Relaxed structures: amorphous SiO2/HfO2 with an oxide layer of 50% Li and 50% Rb

Each slab has the added oxide between SiO2 below and HfO2 above. Learned potentials melted, quenched and relaxed it. DFT then relaxed only its middle, for up to 12 steps.

A slab (Hf24Li4O100Rb4Si24), relaxed in r2SCAN:
156
Lattice="10.5 0 0 0 10.5 0 0 0 28" pbc="T T F"
O 4.651 5.591 5.147
O 7.371 4.934 5.175
O 1.428 1.684 5.423
O 9.384 2.866 5.417
O 2.756 3.813 5.383
O 6.246 7.569 5.362
O 9.777 0.232 5.687
Si 6.162 5.963 5.664
O 4.251 1.66 5.849
Si 10.389 1.69 5.991
O 6.855 2.518 6.027
Si 8.045 3.649 6.004
Si 3.29 5.213 5.966
O 2.093 6.323 5.978
O 6.211 10.37 5.988
Si 2.782 2.344 6.071
O 8.3 8.687 6.135
O 0.492 8.458 6.325
Si 6.706 8.83 6.308
Si 5.757 1.38 6.462
Si 9.676 9.382 6.571
Si 1.117 7.121 7.017
O 6.214 5.723 7.27
O 8.59 4.231 7.443
O 3.717 4.89 7.496
O 10.267 6.33 7.503
O 10.495 1.789 7.622
O 2.528 2.356 7.69
O 6.161 8.542 7.805
O 5.701 1.542 8.075
O 9.468 9.701 8.141
O 0.676 4.146 8.307
Si 9.78 4.975 8.269
Si 5.046 5.304 8.302
O 2.06 7.514 8.288
Si 1.121 2.605 8.464
Si 5.281 8.232 9.147
O 5.416 4.026 9.176
O 4.943 6.635 9.244
O 3.825 8.957 9.41
Si 5.498 2.389 9.468
O 9.747 7.597 9.5
Si 2.335 8.313 9.643
Si 9.976 9.178 9.565
O 1.078 9.39 9.831
O 3.987 1.948 9.934
O 9.389 5.196 9.9
O 1.379 2.217 10.059
O 6.267 8.744 10.31
O 6.582 2.204 10.561
Si 9.418 6.649 10.736
O 2.326 7.129 10.738
O 8.875 9.618 10.705
Si 2.789 1.804 10.953
Li 10.303 3.863 11.159
Si 7.549 8.755 11.258
O 8.014 7.16 11.39
O 2.667 0.345 11.647
O 0.026 6.912 11.873
O 1.225 4.784 12.016
Si 1.618 6.393 11.996
Rb 8.337 1.505 12.106
O 3.054 2.829 12.206
Rb 5.681 4.385 12.442
O 7.176 9.421 12.648
O 9.522 3.82 13.017
O 2.584 6.615 13.228
O 4.587 9.727 13.23
Si 3.038 10.22 13.16
Si 0.424 4.43 13.51
O 1.922 9.158 13.543
Si 2.787 2.654 13.823
Si 6.1 10.078 13.784
O 6.358 1.127 13.948
O 2.879 1.064 14.137
O 1.263 3.143 14.129
O 0.408 5.715 14.437
Rb 0.045 0.54 14.495
Rb 8.309 6.856 14.564
O 3.777 3.533 14.729
Li 8.45 3.366 14.754
Hf 1.79 7.432 14.911
O 6.812 4.07 15.045
Li 5.665 2.464 15.061
O 6.564 9.193 15.07
O 0.189 8.418 15.589
O 3.278 8.357 15.788
O 8.586 2.822 16.648
O 2.189 5.873 16.553
Hf 3.608 4.259 16.666
O 8.785 0.168 16.811
O 5.188 0.291 16.903
O 8.668 5.443 16.922
O 5.207 5.553 16.86
Hf 7.03 4.161 16.97
Hf 6.955 9.611 16.98
O 5.185 2.989 17.07
O 1.673 10.341 17.143
Li 10.061 4.052 17.333
Hf 10.277 9.314 17.32
Hf 3.642 9.424 17.348
O 8.371 8.239 17.529
O 2.578 2.838 17.56
O 5.557 8.392 17.768
Hf 8.751 1.647 18.329
O 0.004 2.574 18.437
O 0.224 7.746 18.427
Hf 1.604 1.401 18.502
Hf 5.389 1.559 18.489
Hf 1.755 6.413 18.479
Hf 8.89 6.547 18.484
Hf 5.077 6.631 18.506
O 3.223 7.853 18.561
O 7.064 2.777 18.705
O 6.968 0.211 18.841
O 3.483 5.257 18.913
O 6.95 5.721 18.92
O 10.371 0.094 18.987
O 3.546 0.413 18.967
O 0.035 5.316 18.956
O 1.731 1.341 20.617
O 5.226 1.339 20.611
O 8.735 1.342 20.61
O 1.732 6.589 20.614
O 5.229 6.59 20.614
O 8.732 6.593 20.611
O 1.73 4.067 20.808
O 5.227 4.069 20.803
O 8.728 4.07 20.804
O 1.732 9.316 20.805
O 5.228 9.318 20.81
O 8.731 9.322 20.806
Hf 3.478 5.188 21.099
Hf 6.978 5.187 21.097
Hf 10.479 5.187 21.097
Hf 3.479 10.437 21.103
Hf 6.979 10.436 21.097
Hf 10.482 10.438 21.098
Hf 1.729 2.603 22.199
Hf 5.227 2.602 22.193
Hf 8.729 2.601 22.192
Hf 1.729 7.852 22.197
Hf 5.229 7.851 22.198
Hf 8.73 7.854 22.194
O 3.48 1.313 22.572
O 6.98 1.312 22.562
O 10.479 1.313 22.569
O 3.479 3.755 22.625
O 6.976 3.752 22.619
O 10.477 3.753 22.623
O 3.479 6.562 22.569
O 6.981 6.563 22.566
O 10.48 6.564 22.566
O 3.478 9.004 22.629
O 6.98 9.003 22.622
O 10.48 9.005 22.623

A slab (Hf24Li4O100Rb4Si24), relaxed in r2SCAN:
156
Lattice="10.5 0 0 0 10.5 0 0 0 29" pbc="T T F"
O 0.847 8.879 5.367
O 0.932 1.259 5.583
O 0.265 6.257 5.694
O 2.784 7.264 5.71
Si 1.23 7.497 6.138
Si 0.783 10.255 6.219
O 1.045 3.868 6.288
O 5.348 8.243 6.32
O 8.918 4.305 6.357
O 4.71 5.647 6.447
Si 10.377 4.962 6.601
Si 4.135 7.156 6.567
Si 1.398 2.364 6.712
O 9.794 10.191 6.815
O 8.168 1.87 6.938
O 2.973 2.084 7.014
O 4.761 0.127 7.104
O 6.418 3.913 7.135
O 2.071 10.156 7.237
Si 7.937 3.423 7.312
O 7.31 9.97 7.32
Si 5.804 9.42 7.388
Si 8.584 0.428 7.562
Si 3.33 0.616 7.643
Si 5.347 4.935 7.763
O 1.03 7.616 7.767
O 0.608 2.029 8.093
O 3.703 7.353 8.126
O 10.328 5.417 8.164
O 4.253 4.157 8.672
O 5.888 6.121 8.785
O 8.192 3.64 8.885
Si 0.256 6.779 8.932
O 5.713 8.797 8.892
O 9.165 0.664 9.084
Si 4.938 7.411 9.182
O 3.46 0.611 9.251
Si 10.498 1.505 9.499
O 9.612 7.772 9.553
Si 4.034 3.613 10.179
O 1.206 6.331 10.19
O 1.082 0.656 10.335
O 10.103 2.762 10.426
Si 8.713 3.577 10.402
O 2.712 2.726 10.482
O 5.333 2.727 10.495
Si 2.657 1.07 10.588
O 4.496 7.427 10.733
O 8.927 5.065 10.95
Si 9.465 8.359 11.074
O 3.912 4.873 11.188
O 8.669 9.737 11.24
O 7.719 2.877 11.44
O 6.418 0.662 11.585
Li 4.874 9.911 11.554
O 0.485 8.29 11.725
Si 6.243 2.287 11.766
Si 1.134 6.774 11.758
O 3.324 0.439 11.865
Si 4.107 6.312 11.872
O 8.592 7.354 11.986
Si 7.453 10.105 12.274
Si 8.987 5.829 12.384
O 2.619 6.772 12.417
O 0.134 5.865 12.679
O 6.464 8.918 12.691
O 5.22 6.191 13.011
O 5.713 2.817 13.159
Li 6.317 4.573 13.209
O 7.959 5.437 13.517
O 8.143 0.319 13.555
Rb 2.238 9.418 13.827
Rb 2.795 3.295 13.941
Hf 6.443 7.434 14.197
O 10.375 10.089 14.934
Si 8.761 10.155 14.921
O 4.851 8.225 14.968
O 7.953 8.747 15.128
Rb 5.64 0.842 15.303
O 6.955 6.536 15.888
O 1.227 2.226 16.037
Rb 8.096 3.994 16.069
O 8.503 0.654 16.174
O 3.233 10.158 16.438
O 2.699 4.459 16.467
Hf 0.07 0.803 16.637
Hf 4.076 8.427 16.84
Li 0.655 6.961 17.006
O 2.594 7.041 17.019
Hf 7.79 7.869 17.141
O 9.759 8.174 17.405
O 6.034 8.884 17.416
O 10.343 5.236 17.594
Si 3.104 5.572 17.585
O 4.668 1.755 17.727
Hf 1.206 3.551 17.657
O 9.853 2.339 17.833
O 4.702 5.858 17.897
O 0.964 10.234 18.073
Hf 3.109 0.529 18.291
O 7.714 6.248 18.56
O 3.954 9.203 18.72
O 2.139 2.239 18.821
O 2.259 4.991 18.839
O 7.945 8.982 18.985
O 7.218 3.666 19.145
Hf 9.911 9.207 19.212
O 7.163 0.975 19.33
Hf 5.631 2.283 19.34
Hf 9.515 5.709 19.301
Hf 5.944 5.634 19.439
Hf 5.955 9.425 19.437
Hf 8.787 2.21 19.556
O 9.859 0.562 20.048
O 9.965 3.93 20.035
O 4.806 4.04 20.047
O 10.275 7.422 20.02
O 5.595 7.508 20.049
O 4.727 0.584 20.054
Li 2.771 3.58 20.102
O 3.439 2.287 21.69
O 8.686 2.285 21.686
O 3.434 5.778 21.692
O 8.683 5.778 21.694
O 3.437 9.277 21.693
O 8.685 9.275 21.692
O 0.711 2.281 21.887
O 5.963 2.28 21.882
O 0.709 5.78 21.895
O 5.96 5.779 21.889
O 0.711 9.278 21.89
O 5.961 9.278 21.887
Hf 4.849 0.53 22.176
Hf 10.099 0.53 22.174
Hf 4.846 4.029 22.175
Hf 10.096 4.029 22.179
Hf 4.846 7.527 22.176
Hf 10.096 7.529 22.182
Hf 2.183 2.28 23.274
Hf 7.433 2.28 23.271
Hf 2.182 5.778 23.279
Hf 7.431 5.778 23.277
Hf 2.182 9.278 23.277
Hf 7.431 9.278 23.275
O 3.477 0.531 23.646
O 8.725 0.532 23.641
O 3.474 4.029 23.648
O 3.474 7.528 23.647
O 1.036 0.53 23.7
O 6.286 0.531 23.7
O 1.034 4.028 23.706
O 6.284 4.028 23.7
O 8.725 4.028 23.651
O 1.034 7.531 23.71
O 6.283 7.53 23.703
O 8.723 7.529 23.652
